Relaxed structures from a DFT study of interstitial C at the metastable form of the coincidence interface of C54 TiSi2(001) with N-terminated wurtzite AlN(000-1)

They can include metastable forms and reference structures, such as a clean host or a free molecule. Learned potentials proposed many of the starting structures, and made any amorphous part.

A slab (Al36CN36Si54Ti27, net moment 0.9 μB), relaxed in r2SCAN with the first 30 atoms held:
154
Lattice="9.5153 0 0 4.7153 8.2648 0 0 0 36.88" pbc="T T F"
N 11.171 5.067 13.536
N 3.264 2.288 13.556
N 4.846 5.055 13.551
N 8.016 5.071 13.63
N 9.573 7.799 13.648
N 6.41 7.801 13.685
N 6.425 2.31 13.767
N 9.617 2.317 13.761
N 12.746 7.788 13.779
Al 3.284 0.491 14.213
Al 4.761 3.267 14.203
Al 11.278 3.281 14.186
Al 6.401 5.943 14.205
Al 12.765 5.861 14.19
Al 9.617 5.959 14.163
Al 6.406 0.45 14.312
Al 9.639 0.461 14.348
Al 8.016 3.275 14.295
Si 3.304 4.128 16.388
Si 3.281 1.24 16.669
Si 5.774 5.519 16.674
Si 10.285 5.495 16.679
Si 0.882 0.023 16.814
Si 5.889 0.046 16.786
Ti 5.778 2.685 16.751
Ti 10.445 2.698 16.806
Si 8.1 3.957 16.783
Ti 8.064 6.863 16.813
Ti 12.829 6.898 16.798
Si 8.169 1.311 16.921
C 9.575 4.03 6.175
N 9.573 5.394 6.261
N 8.354 3.331 6.367
N 10.793 3.343 6.352
N 3.244 0.484 6.492
N 6.494 0.495 6.467
N 4.866 3.234 6.541
N 9.619 0.354 6.558
N 6.386 5.98 6.561
N 12.784 5.971 6.571
Al 3.345 2.268 6.822
Al 6.418 2.289 6.803
Al 12.721 7.769 6.847
Al 9.591 8.082 6.849
Al 4.832 5.064 6.853
Al 11.304 5.099 6.947
Al 6.433 7.774 6.85
Al 9.595 2.067 7.032
Al 7.856 5.101 6.958
N 9.588 7.783 8.748
N 3.21 2.331 8.763
N 6.497 2.324 8.765
N 11.156 5.045 8.847
N 9.598 2.265 8.893
N 8.017 5.041 8.851
N 4.836 5.059 8.879
N 6.385 7.819 8.856
N 12.759 7.823 8.856
Al 3.254 0.467 9.216
Al 6.473 0.478 9.245
Al 4.86 3.224 9.184
Al 12.774 5.989 9.249
Al 11.171 3.214 9.332
Al 6.407 5.986 9.269
Al 9.584 5.98 9.315
Al 9.613 0.428 9.37
Al 8.027 3.215 9.362
N 3.284 0.461 11.182
N 6.451 0.477 11.243
N 4.865 3.195 11.174
N 11.18 3.212 11.237
N 6.435 5.986 11.219
N 9.584 5.994 11.217
N 12.76 5.993 11.21
N 9.614 0.464 11.313
N 8.022 3.213 11.292
Al 4.842 5.05 11.623
Al 11.181 5.068 11.646
Al 3.278 2.291 11.657
Al 6.421 2.302 11.748
Al 8.003 5.071 11.707
Al 6.422 7.806 11.728
Al 9.575 7.823 11.708
Al 9.615 2.296 11.782
Al 12.742 7.799 11.757
Si 4.469 3.388 18.814
Ti 11.666 4.773 18.78
Ti 4.54 0.639 18.87
Si 2.23 2.04 18.873
Si 6.929 2.029 18.922
Si 9.269 3.377 18.927
Ti 6.906 4.779 18.888
Si 4.564 6.164 18.871
Si 9.326 6.169 18.887
Si 6.84 7.519 18.906
Si 11.614 7.512 18.918
Ti 9.31 0.636 19.023
Ti 6.937 0.631 21.047
Ti 2.162 0.652 21.033
Si 4.573 2.059 21
Si 2.113 3.393 20.999
Si 6.881 3.383 21.04
Ti 4.535 4.761 21.012
Ti 9.28 4.788 21.042
Si 11.705 6.133 21.004
Si 6.936 6.169 21.044
Si 9.232 7.528 21.026
Si 9.323 2.056 21.078
Si 4.485 7.474 21.078
Si 5.692 1.332 23.127
Ti 10.463 6.822 23.135
Si 0.948 1.316 23.163
Ti 3.348 2.719 23.156
Ti 8.106 2.723 23.186
Si 5.759 4.109 23.157
Si 10.525 4.098 23.152
Si 3.307 5.434 23.16
Si 8.054 5.442 23.181
Ti 5.71 6.827 23.19
Si 8.098 8.234 23.154
Si 12.864 8.226 23.178
Si 10.451 8.241 25.212
Si 3.304 1.325 25.279
Si 8.071 1.332 25.327
Ti 5.715 2.702 25.274
Ti 10.48 2.701 25.283
Si 3.372 4.113 25.339
Si 5.724 5.405 25.325
Si 10.478 5.441 25.297
Ti 12.877 6.827 25.296
Ti 8.082 6.855 25.305
Si 5.693 8.256 25.292
Si 8.127 4.101 25.365
Si 11.595 7.633 27.272
Ti 4.481 0.558 27.38
Si 6.787 1.91 27.412
Si 9.424 3.44 27.402
Si 9.373 6.159 27.429
Si 6.776 7.619 27.442
Ti 9.25 0.655 27.498
Si 2.173 1.939 27.464
Si 4.519 3.295 27.45
Si 4.732 6.171 27.458
Ti 6.959 4.774 27.57
Ti 11.723 4.907 27.558
Si 8.071 2.617 29.186
Si 7.958 6.729 29.317
Si 12.967 6.993 29.298
Si 4.644 2.031 29.538
Si 2.273 3.163 29.547
Ti 4.577 4.622 29.544
Ti 10.419 7.474 29.466
Ti 9.404 4.701 29.573
Si 11.717 5.354 30.389

A slab (Al36N36Si54Ti27, net moment 5 μB), relaxed in r2SCAN with the first 30 atoms held:
153
Lattice="9.5153 0 0 4.7153 8.2648 0 0 0 36.88" pbc="T T F"
N 11.171 5.067 13.536
N 3.264 2.288 13.556
N 4.846 5.055 13.551
N 8.016 5.071 13.63
N 9.573 7.799 13.648
N 6.41 7.801 13.685
N 6.425 2.31 13.767
N 9.617 2.317 13.761
N 12.746 7.788 13.779
Al 3.284 0.491 14.213
Al 4.761 3.267 14.203
Al 11.278 3.281 14.186
Al 6.401 5.943 14.205
Al 12.765 5.861 14.19
Al 9.617 5.959 14.163
Al 6.406 0.45 14.312
Al 9.639 0.461 14.348
Al 8.016 3.275 14.295
Si 3.304 4.128 16.388
Si 3.281 1.24 16.669
Si 5.774 5.519 16.674
Si 10.285 5.495 16.679
Si 0.882 0.023 16.814
Si 5.889 0.046 16.786
Ti 5.778 2.685 16.751
Ti 10.445 2.698 16.806
Si 8.1 3.957 16.783
Ti 8.064 6.863 16.813
Ti 12.829 6.898 16.798
Si 8.169 1.311 16.921
N 6.452 0.465 6.495
N 11.195 3.221 6.546
N 6.423 5.976 6.534
N 3.28 0.466 6.557
N 9.62 0.463 6.556
N 4.851 3.224 6.575
N 8.023 3.22 6.556
N 9.599 5.976 6.577
N 12.767 5.978 6.564
Al 6.441 2.234 6.878
Al 3.213 2.297 6.872
Al 9.659 2.327 6.883
Al 11.226 5.016 6.868
Al 4.851 5.113 6.865
Al 7.956 5.083 6.882
Al 6.436 7.767 6.863
Al 12.696 7.799 6.857
Al 9.611 7.862 6.864
N 3.291 2.296 8.841
N 6.445 2.317 8.827
N 9.576 2.28 8.831
N 4.83 5.03 8.842
N 8.031 5.03 8.831
N 11.164 5.074 8.845
N 6.386 7.838 8.83
N 9.578 7.798 8.833
N 12.771 7.828 8.832
Al 11.185 3.217 9.218
Al 6.42 5.98 9.225
Al 12.766 5.989 9.249
Al 3.274 0.458 9.279
Al 6.459 0.466 9.268
Al 9.611 0.466 9.348
Al 4.86 3.215 9.316
Al 8.021 3.21 9.341
Al 9.59 5.979 9.312
N 3.275 0.452 11.218
N 4.868 3.209 11.234
N 11.179 3.209 11.189
N 6.433 5.986 11.19
N 9.583 5.984 11.224
N 12.77 5.995 11.204
N 6.459 0.472 11.259
N 9.615 0.471 11.295
N 8.022 3.211 11.283
Al 4.846 5.064 11.648
Al 11.182 5.057 11.629
Al 3.261 2.292 11.655
Al 8.004 5.068 11.701
Al 6.414 7.803 11.734
Al 9.577 7.812 11.708
Al 6.433 2.298 11.765
Al 9.622 2.307 11.766
Al 12.75 7.801 11.764
Si 4.469 3.388 18.814
Ti 11.666 4.773 18.78
Ti 4.54 0.639 18.87
Si 2.23 2.041 18.873
Si 6.929 2.029 18.921
Si 9.269 3.377 18.927
Ti 6.906 4.779 18.888
Si 4.564 6.164 18.871
Si 9.326 6.169 18.887
Si 6.84 7.519 18.906
Si 11.614 7.512 18.917
Ti 9.31 0.636 19.023
Ti 6.937 0.631 21.047
Ti 2.162 0.652 21.033
Si 4.573 2.059 21
Si 2.113 3.393 20.999
Si 6.881 3.383 21.04
Ti 4.535 4.761 21.012
Ti 9.28 4.788 21.042
Si 11.705 6.133 21.004
Si 6.936 6.169 21.044
Si 9.233 7.528 21.026
Si 9.323 2.056 21.078
Si 4.486 7.474 21.078
Si 5.692 1.332 23.127
Ti 10.463 6.821 23.135
Si 0.948 1.316 23.163
Ti 3.348 2.718 23.156
Ti 8.106 2.722 23.185
Si 5.759 4.109 23.157
Si 10.525 4.098 23.152
Si 3.307 5.434 23.16
Si 8.055 5.441 23.181
Ti 5.71 6.827 23.19
Si 8.098 8.233 23.154
Si 12.864 8.226 23.178
Si 10.451 8.24 25.212
Si 3.305 1.325 25.279
Si 8.071 1.332 25.327
Ti 5.716 2.702 25.274
Ti 10.48 2.701 25.283
Si 3.373 4.113 25.339
Si 5.724 5.405 25.325
Si 10.479 5.441 25.297
Ti 12.877 6.827 25.296
Ti 8.082 6.855 25.305
Si 5.693 8.256 25.292
Si 8.128 4.101 25.365
Si 11.595 7.632 27.272
Ti 4.482 0.558 27.38
Si 6.788 1.909 27.412
Si 9.424 3.439 27.402
Si 9.374 6.159 27.429
Si 6.776 7.619 27.442
Ti 9.25 0.654 27.498
Si 2.173 1.938 27.464
Si 4.52 3.295 27.45
Si 4.732 6.17 27.458
Ti 6.959 4.774 27.57
Ti 11.723 4.907 27.558
Si 8.071 2.617 29.186
Si 7.958 6.729 29.316
Si 12.967 6.992 29.298
Si 4.645 2.031 29.538
Si 2.274 3.163 29.547
Ti 4.578 4.621 29.544
Ti 10.419 7.474 29.466
Ti 9.405 4.701 29.573
Si 11.717 5.354 30.389

A slab (Al36CN36Si54Ti27, net moment 0.9 μB), relaxed in r2SCAN with the first 30 atoms held:
154
Lattice="9.5153 0 0 4.7153 8.2648 0 0 0 36.88" pbc="T T F"
N 11.171 5.067 13.536
N 3.264 2.288 13.556
N 4.846 5.055 13.551
N 8.016 5.071 13.63
N 9.573 7.799 13.648
N 6.41 7.801 13.685
N 6.425 2.31 13.767
N 9.617 2.317 13.761
N 12.746 7.788 13.779
Al 3.284 0.491 14.213
Al 4.761 3.267 14.203
Al 11.278 3.281 14.186
Al 6.401 5.943 14.205
Al 12.765 5.861 14.19
Al 9.617 5.959 14.163
Al 6.406 0.45 14.312
Al 9.639 0.461 14.348
Al 8.016 3.275 14.295
Si 3.304 4.128 16.388
Si 3.281 1.24 16.669
Si 5.774 5.519 16.674
Si 10.285 5.495 16.679
Si 0.882 0.023 16.814
Si 5.889 0.046 16.786
Ti 5.778 2.685 16.751
Ti 10.445 2.698 16.806
Si 8.1 3.957 16.783
Ti 8.064 6.863 16.813
Ti 12.829 6.898 16.798
Si 8.169 1.311 16.921
C 6.401 4.03 6.172
N 7.617 3.343 6.334
N 6.4 5.393 6.257
N 5.179 3.329 6.383
N 3.325 0.494 6.498
N 9.59 0.488 6.457
N 11.211 3.235 6.547
N 6.453 0.353 6.568
N 9.613 5.968 6.578
N 12.732 5.982 6.577
Al 3.251 2.295 6.809
Al 9.694 2.262 6.821
Al 6.41 8.082 6.849
Al 8.132 5.091 6.943
Al 11.178 5.065 6.859
Al 9.554 7.764 6.854
Al 12.792 7.776 6.854
Al 6.436 2.071 7.036
Al 4.689 5.106 6.966
N 6.402 7.782 8.746
N 3.326 2.331 8.771
N 9.553 2.323 8.762
N 7.986 5.034 8.842
N 6.449 2.266 8.895
N 4.855 5.05 8.857
N 11.182 5.059 8.889
N 9.604 7.822 8.863
N 12.747 7.829 8.858
Al 3.298 0.471 9.215
Al 11.194 3.223 9.184
Al 9.599 5.98 9.245
Al 9.603 0.476 9.258
Al 4.873 3.218 9.338
Al 6.427 5.983 9.323
Al 12.754 5.994 9.259
Al 6.461 0.431 9.372
Al 8.017 3.214 9.361
N 3.266 0.461 11.183
N 9.625 0.477 11.248
N 4.869 3.212 11.242
N 11.183 3.195 11.175
N 6.431 5.996 11.228
N 9.577 5.983 11.203
N 12.776 5.996 11.216
N 6.462 0.465 11.314
N 8.025 3.211 11.291
Al 11.176 5.053 11.6
Al 3.256 2.291 11.656
Al 4.839 5.067 11.665
Al 8.016 5.071 11.707
Al 6.414 7.823 11.738
Al 9.564 7.804 11.696
Al 6.435 2.298 11.779
Al 9.63 2.302 11.758
Al 12.767 7.8 11.762
Si 4.469 3.388 18.813
Ti 11.665 4.773 18.779
Ti 4.54 0.639 18.869
Si 2.23 2.04 18.873
Si 6.929 2.029 18.921
Si 9.269 3.377 18.927
Ti 6.905 4.779 18.887
Si 4.563 6.164 18.872
Si 9.326 6.169 18.887
Si 6.84 7.519 18.906
Si 11.614 7.512 18.917
Ti 9.31 0.636 19.023
Ti 6.937 0.631 21.047
Ti 2.161 0.652 21.033
Si 4.573 2.059 21
Si 2.112 3.393 20.999
Si 6.881 3.383 21.039
Ti 4.534 4.76 21.012
Ti 9.279 4.788 21.042
Si 11.705 6.133 21.004
Si 6.936 6.169 21.044
Si 9.232 7.528 21.026
Si 9.322 2.056 21.078
Si 4.485 7.474 21.078
Si 5.691 1.332 23.127
Ti 10.463 6.822 23.135
Si 0.948 1.316 23.163
Ti 3.347 2.719 23.156
Ti 8.106 2.722 23.185
Si 5.759 4.109 23.157
Si 10.525 4.098 23.152
Si 3.306 5.434 23.16
Si 8.054 5.441 23.181
Ti 5.709 6.827 23.19
Si 8.097 8.234 23.153
Si 12.864 8.226 23.178
Si 10.45 8.24 25.212
Si 3.304 1.325 25.279
Si 8.071 1.332 25.327
Ti 5.715 2.702 25.274
Ti 10.479 2.701 25.283
Si 3.372 4.113 25.339
Si 5.723 5.405 25.325
Si 10.478 5.441 25.297
Ti 12.877 6.827 25.296
Ti 8.082 6.855 25.305
Si 5.693 8.256 25.292
Si 8.127 4.101 25.364
Si 11.595 7.632 27.272
Ti 4.481 0.558 27.38
Si 6.787 1.909 27.412
Si 9.424 3.44 27.401
Si 9.373 6.159 27.429
Si 6.775 7.619 27.442
Ti 9.25 0.655 27.498
Si 2.172 1.939 27.464
Si 4.519 3.295 27.45
Si 4.732 6.17 27.458
Ti 6.959 4.774 27.57
Ti 11.723 4.907 27.558
Si 8.07 2.618 29.186
Si 7.958 6.729 29.316
Si 12.967 6.992 29.298
Si 4.645 2.031 29.538
Si 2.274 3.163 29.547
Ti 4.577 4.621 29.544
Ti 10.419 7.474 29.466
Ti 9.404 4.701 29.573
Si 11.717 5.354 30.389

A slab (Al36N36Si54Ti27, net moment 5 μB), relaxed in r2SCAN with the first 30 atoms held:
153
Lattice="9.5153 0 0 4.7153 8.2648 0 0 0 36.88" pbc="T T F"
N 11.171 5.067 13.536
N 3.264 2.288 13.556
N 4.846 5.055 13.551
N 8.016 5.071 13.63
N 9.573 7.799 13.648
N 6.41 7.801 13.685
N 6.425 2.31 13.767
N 9.617 2.317 13.761
N 12.746 7.788 13.779
Al 3.284 0.491 14.213
Al 4.761 3.267 14.203
Al 11.278 3.281 14.186
Al 6.401 5.943 14.205
Al 12.765 5.861 14.19
Al 9.617 5.959 14.163
Al 6.406 0.45 14.312
Al 9.639 0.461 14.348
Al 8.016 3.275 14.295
Si 3.304 4.128 16.388
Si 3.281 1.24 16.669
Si 5.774 5.519 16.674
Si 10.285 5.495 16.679
Si 0.882 0.023 16.814
Si 5.889 0.046 16.786
Ti 5.778 2.685 16.751
Ti 10.445 2.698 16.806
Si 8.1 3.957 16.783
Ti 8.064 6.863 16.813
Ti 12.829 6.898 16.798
Si 8.169 1.311 16.921
N 9.622 0.466 6.49
N 4.851 3.222 6.545
N 3.279 0.466 6.557
N 6.454 0.463 6.559
N 8.023 3.22 6.556
N 11.196 3.224 6.577
N 6.418 5.978 6.572
N 9.595 5.978 6.554
N 12.767 5.978 6.562
Al 9.608 2.234 6.879
Al 3.32 2.295 6.871
Al 6.387 2.328 6.883
Al 4.798 5.016 6.868
Al 8.059 5.083 6.885
Al 11.168 5.112 6.87
Al 9.554 7.771 6.868
Al 12.811 7.801 6.858
Al 6.381 7.864 6.86
N 3.239 2.298 8.842
N 6.469 2.281 8.83
N 9.6 2.316 8.828
N 7.981 5.03 8.833
N 11.191 5.031 8.846
N 4.852 5.075 8.842
N 6.406 7.797 8.828
N 9.6 7.841 8.838
N 12.734 7.827 8.832
Al 4.857 3.218 9.219
Al 9.592 5.979 9.211
Al 3.273 0.459 9.276
Al 6.461 0.468 9.345
Al 9.614 0.465 9.275
Al 8.021 3.21 9.342
Al 11.183 3.214 9.316
Al 6.421 5.981 9.318
Al 12.768 5.99 9.255
N 3.274 0.452 11.217
N 4.867 3.209 11.19
N 11.178 3.21 11.233
N 6.433 5.986 11.233
N 9.583 5.984 11.178
N 12.769 5.996 11.206
N 6.461 0.472 11.293
N 9.616 0.472 11.263
N 8.023 3.21 11.283
Al 4.84 5.054 11.649
Al 11.175 5.067 11.629
Al 3.272 2.292 11.654
Al 8.016 5.068 11.7
Al 6.41 7.812 11.738
Al 9.572 7.803 11.702
Al 6.427 2.307 11.76
Al 9.616 2.298 11.772
Al 12.76 7.801 11.766
Si 4.47 3.388 18.814
Ti 11.666 4.773 18.779
Ti 4.54 0.639 18.87
Si 2.23 2.04 18.873
Si 6.929 2.029 18.922
Si 9.269 3.377 18.927
Ti 6.905 4.779 18.888
Si 4.564 6.164 18.872
Si 9.326 6.169 18.887
Si 6.84 7.519 18.906
Si 11.614 7.512 18.918
Ti 9.31 0.636 19.023
Ti 6.937 0.631 21.047
Ti 2.162 0.652 21.033
Si 4.573 2.059 21
Si 2.113 3.393 20.999
Si 6.881 3.383 21.04
Ti 4.535 4.761 21.012
Ti 9.28 4.788 21.042
Si 11.705 6.133 21.004
Si 6.936 6.169 21.044
Si 9.232 7.528 21.026
Si 9.323 2.056 21.078
Si 4.486 7.474 21.078
Si 5.692 1.332 23.127
Ti 10.463 6.822 23.135
Si 0.948 1.316 23.163
Ti 3.348 2.719 23.156
Ti 8.106 2.722 23.185
Si 5.759 4.109 23.157
Si 10.525 4.098 23.152
Si 3.307 5.434 23.16
Si 8.054 5.441 23.181
Ti 5.71 6.827 23.19
Si 8.097 8.234 23.154
Si 12.864 8.226 23.178
Si 10.451 8.241 25.212
Si 3.305 1.325 25.279
Si 8.071 1.332 25.327
Ti 5.716 2.702 25.274
Ti 10.48 2.701 25.283
Si 3.373 4.113 25.339
Si 5.724 5.405 25.325
Si 10.479 5.441 25.297
Ti 12.877 6.827 25.296
Ti 8.082 6.855 25.305
Si 5.693 8.256 25.292
Si 8.128 4.101 25.365
Si 11.595 7.632 27.272
Ti 4.482 0.558 27.38
Si 6.788 1.91 27.412
Si 9.424 3.44 27.402
Si 9.374 6.159 27.429
Si 6.776 7.619 27.442
Ti 9.25 0.655 27.498
Si 2.173 1.938 27.464
Si 4.52 3.295 27.45
Si 4.732 6.17 27.458
Ti 6.959 4.774 27.57
Ti 11.723 4.907 27.558
Si 8.071 2.618 29.186
Si 7.958 6.729 29.316
Si 12.967 6.993 29.298
Si 4.645 2.031 29.538
Si 2.274 3.163 29.547
Ti 4.578 4.622 29.544
Ti 10.419 7.474 29.466
Ti 9.405 4.701 29.573
Si 11.718 5.354 30.389

A slab (Al36CN36Si54Ti27, net moment 5 μB), relaxed in r2SCAN with the first 30 atoms held:
154
Lattice="9.5153 0 0 4.7153 8.2648 0 0 0 36.88" pbc="T T F"
N 11.171 5.067 13.536
N 3.264 2.288 13.556
N 4.846 5.055 13.551
N 8.016 5.071 13.63
N 9.573 7.799 13.648
N 6.41 7.801 13.685
N 6.425 2.31 13.767
N 9.617 2.317 13.761
N 12.746 7.788 13.779
Al 3.284 0.491 14.213
Al 4.761 3.267 14.203
Al 11.278 3.281 14.186
Al 6.401 5.943 14.205
Al 12.765 5.861 14.19
Al 9.617 5.959 14.163
Al 6.406 0.45 14.312
Al 9.639 0.461 14.348
Al 8.016 3.275 14.295
Si 3.304 4.128 16.388
Si 3.281 1.24 16.669
Si 5.774 5.519 16.674
Si 10.285 5.495 16.679
Si 0.882 0.023 16.814
Si 5.889 0.046 16.786
Ti 5.778 2.685 16.751
Ti 10.445 2.698 16.806
Si 8.1 3.957 16.783
Ti 8.064 6.863 16.813
Ti 12.829 6.898 16.798
Si 8.169 1.311 16.921
N 3.279 0.467 6.529
N 8.025 3.222 6.5
N 12.767 5.977 6.546
N 6.453 0.467 6.555
N 9.626 0.472 6.557
N 4.849 3.222 6.576
N 11.195 3.221 6.566
N 6.425 5.976 6.559
N 9.597 5.973 6.578
Al 3.226 2.26 6.866
Al 6.496 2.332 6.88
Al 9.592 2.356 6.86
Al 7.979 5.007 6.864
Al 11.238 5.04 6.869
Al 4.818 5.106 6.87
Al 6.461 7.808 6.862
Al 9.531 7.844 6.882
Al 12.757 7.755 6.882
N 3.282 2.315 8.842
N 6.426 2.283 8.829
N 9.604 2.274 8.834
N 4.851 5.032 8.842
N 8.02 5.062 8.835
N 11.157 5.059 8.846
N 6.375 7.818 8.831
N 9.612 7.805 8.831
N 12.752 7.849 8.829
Al 3.274 0.463 9.232
Al 12.765 5.986 9.218
Al 6.458 0.47 9.345
Al 9.616 0.472 9.349
Al 4.858 3.212 9.317
Al 8.025 3.212 9.265
Al 11.184 3.213 9.251
Al 6.425 5.982 9.27
Al 9.59 5.978 9.312
N 3.277 0.451 11.196
N 4.869 3.21 11.234
N 11.181 3.212 11.206
N 6.431 5.987 11.211
N 9.585 5.987 11.224
N 12.77 5.998 11.188
N 6.461 0.472 11.289
N 9.614 0.469 11.295
N 8.021 3.211 11.254
Al 4.843 5.064 11.65
Al 11.184 5.06 11.629
Al 3.262 2.289 11.653
Al 8.007 5.061 11.694
Al 6.417 7.807 11.733
Al 9.57 7.812 11.715
Al 6.439 2.308 11.765
Al 9.616 2.31 11.755
Al 12.756 7.797 11.775
Si 4.469 3.387 18.816
Ti 11.664 4.773 18.782
Ti 4.539 0.639 18.872
Si 2.229 2.042 18.876
Si 6.927 2.028 18.92
Si 9.268 3.376 18.927
Ti 6.905 4.778 18.885
Si 4.562 6.161 18.87
Si 9.325 6.167 18.888
Si 6.842 7.519 18.906
Si 11.612 7.51 18.919
Ti 9.31 0.636 19.021
Ti 6.933 0.632 21.046
Ti 2.16 0.65 21.033
Si 4.573 2.057 21.006
Si 2.108 3.395 21.005
Si 6.878 3.384 21.032
Ti 4.529 4.762 21.014
Ti 9.279 4.784 21.045
Si 11.7 6.133 21.009
Si 6.936 6.165 21.038
Si 9.235 7.525 21.03
Si 9.325 2.052 21.076
Si 4.481 7.474 21.072
Si 5.691 1.322 23.14
Ti 10.464 6.824 23.146
Si 0.952 1.314 23.172
Ti 3.344 2.72 23.16
Ti 8.103 2.721 23.169
Si 5.752 4.098 23.153
Si 10.522 4.109 23.173
Si 3.301 5.439 23.175
Si 8.052 5.443 23.18
Ti 5.708 6.828 23.172
Si 8.103 8.23 23.154
Si 12.865 8.227 23.173
Si 10.469 8.228 25.245
Si 3.319 1.32 25.276
Si 8.072 1.325 25.284
Ti 5.719 2.696 25.288
Ti 10.486 2.696 25.301
Si 8.135 4.097 25.333
Si 5.687 5.41 25.285
Si 10.45 5.462 25.342
Ti 8.066 6.854 25.317
Ti 12.838 6.852 25.322
Si 5.715 8.232 25.284
Si 3.349 4.103 25.356
Ti 4.534 0.592 27.366
Ti 9.278 0.631 27.413
Si 9.291 3.328 27.424
Si 4.642 6.187 27.414
Si 11.574 7.698 27.397
Si 2.185 1.9 27.465
Si 6.935 1.997 27.466
Si 4.507 3.299 27.457
Ti 6.895 4.785 27.497
Si 9.27 6.136 27.478
Si 6.781 7.585 27.496
Ti 11.696 4.89 27.564
Si 12.854 6.929 29.367
Si 4.786 1.989 29.538
Si 2.476 3.103 29.539
Ti 4.744 4.704 29.523
Si 7.664 6.535 29.507
Ti 10.232 7.256 29.525
Ti 9.198 4.529 29.56
Si 7.017 3.015 29.723
C 6.883 4.866 29.704
Si 11.616 5.214 30.397

A slab (Al36N36Si54Ti27, net moment 5 μB), relaxed in r2SCAN with the first 30 atoms held:
153
Lattice="9.5153 0 0 4.7153 8.2648 0 0 0 36.88" pbc="T T F"
N 11.171 5.067 13.536
N 3.264 2.288 13.556
N 4.846 5.055 13.551
N 8.016 5.071 13.63
N 9.573 7.799 13.648
N 6.41 7.801 13.685
N 6.425 2.31 13.767
N 9.617 2.317 13.761
N 12.746 7.788 13.779
Al 3.284 0.491 14.213
Al 4.761 3.267 14.203
Al 11.278 3.281 14.186
Al 6.401 5.943 14.205
Al 12.765 5.861 14.19
Al 9.617 5.959 14.163
Al 6.406 0.45 14.312
Al 9.639 0.461 14.348
Al 8.016 3.275 14.295
Si 3.304 4.128 16.388
Si 3.281 1.24 16.669
Si 5.774 5.519 16.674
Si 10.285 5.495 16.679
Si 0.882 0.023 16.814
Si 5.889 0.046 16.786
Ti 5.778 2.685 16.751
Ti 10.445 2.698 16.806
Si 8.1 3.957 16.783
Ti 8.064 6.863 16.813
Ti 12.829 6.898 16.798
Si 8.169 1.311 16.921
N 3.279 0.467 6.53
N 8.025 3.222 6.502
N 12.767 5.977 6.547
N 6.453 0.467 6.555
N 9.625 0.471 6.557
N 4.848 3.222 6.576
N 11.194 3.221 6.564
N 6.425 5.976 6.559
N 9.597 5.973 6.578
Al 3.226 2.259 6.866
Al 6.496 2.332 6.88
Al 9.59 2.356 6.861
Al 7.977 5.007 6.864
Al 11.238 5.041 6.87
Al 4.819 5.106 6.87
Al 6.461 7.806 6.862
Al 9.53 7.844 6.882
Al 12.756 7.754 6.883
N 3.28 2.316 8.841
N 6.425 2.283 8.828
N 9.605 2.274 8.834
N 4.85 5.031 8.842
N 8.02 5.062 8.836
N 11.156 5.058 8.846
N 6.374 7.819 8.832
N 9.612 7.804 8.831
N 12.752 7.85 8.83
Al 3.273 0.463 9.231
Al 12.765 5.985 9.217
Al 6.457 0.47 9.345
Al 9.616 0.472 9.349
Al 4.858 3.212 9.316
Al 8.025 3.212 9.264
Al 11.183 3.213 9.255
Al 6.425 5.982 9.268
Al 9.59 5.978 9.312
N 3.277 0.451 11.196
N 4.869 3.21 11.234
N 11.181 3.212 11.207
N 6.431 5.987 11.21
N 9.585 5.987 11.224
N 12.77 5.998 11.188
N 6.461 0.472 11.289
N 9.614 0.469 11.296
N 8.021 3.211 11.253
Al 4.843 5.064 11.649
Al 11.184 5.061 11.63
Al 3.263 2.289 11.653
Al 8.006 5.061 11.693
Al 6.417 7.807 11.732
Al 9.57 7.812 11.714
Al 6.439 2.308 11.765
Al 9.615 2.309 11.756
Al 12.756 7.797 11.774
Si 4.469 3.389 18.815
Ti 11.665 4.774 18.781
Ti 4.54 0.639 18.871
Si 2.229 2.041 18.873
Si 6.928 2.03 18.92
Si 9.269 3.377 18.926
Ti 6.907 4.778 18.887
Si 4.564 6.163 18.872
Si 9.326 6.17 18.886
Si 6.841 7.517 18.905
Si 11.614 7.512 18.918
Ti 9.311 0.637 19.023
Ti 6.936 0.633 21.045
Ti 2.164 0.651 21.032
Si 4.577 2.058 21.002
Si 2.113 3.395 21
Si 6.879 3.384 21.039
Ti 4.534 4.762 21.017
Ti 9.279 4.788 21.041
Si 11.702 6.134 21.006
Si 6.938 6.166 21.041
Si 9.236 7.527 21.029
Si 9.322 2.054 21.075
Si 4.483 7.476 21.076
Si 5.691 1.33 23.139
Si 10.522 4.098 23.15
Ti 10.466 6.826 23.144
Si 0.954 1.317 23.161
Ti 3.348 2.716 23.153
Ti 8.106 2.723 23.178
Si 5.756 4.099 23.163
Si 3.305 5.439 23.166
Si 8.057 5.442 23.18
Ti 5.71 6.822 23.179
Si 8.102 8.232 23.159
Si 12.86 8.231 23.179
Si 10.453 8.238 25.238
Si 3.317 1.324 25.285
Si 8.068 1.332 25.297
Ti 5.732 2.697 25.305
Ti 10.483 2.7 25.28
Si 3.365 4.102 25.331
Si 5.699 5.413 25.307
Si 10.484 5.433 25.302
Ti 8.073 6.846 25.314
Ti 12.86 6.841 25.314
Si 5.695 8.25 25.267
Si 8.137 4.104 25.35
Si 11.596 7.673 27.317
Ti 4.476 0.538 27.395
Ti 9.258 0.643 27.426
Si 4.492 3.284 27.423
Si 9.311 3.341 27.407
Si 9.392 6.093 27.431
Si 6.742 7.64 27.44
Si 2.157 1.922 27.456
Ti 6.926 4.844 27.515
Ti 11.729 4.909 27.546
Si 4.699 6.193 27.471
Si 6.876 1.968 27.555
Si 8.005 6.765 29.26
Si 12.929 6.933 29.361
Si 4.807 2.018 29.507
Si 2.251 3.131 29.532
Ti 9.241 4.531 29.546
Ti 4.527 4.6 29.517
Ti 10.405 7.453 29.497
Si 6.949 3.215 29.607
Si 11.586 5.287 30.353
